Relaxed crystal structures

TaIrGe (I4mm), relaxed in PBE:
{"group": "I4mm", "cell": {"a": 2.947, "c": 10.784}, "sites": [["Ta", "2a", 0, 0, 0], ["Ir", "2a", 0, 0, 0.3216], ["Ge", "2a", 0, 0, 0.6731]]}

TiMoGe (P4/nmm), relaxed in r2SCAN:
{"group": "P4/nmm", "origin": 2, "cell": {"a": 3.682, "c": 7.068}, "sites": [["Mo", "2a", 0.75, 0.25, 0], ["Ti", "2c", 0.25, 0.25, 0.6467], ["Ge", "2c", 0.25, 0.25, 0.2813]]}
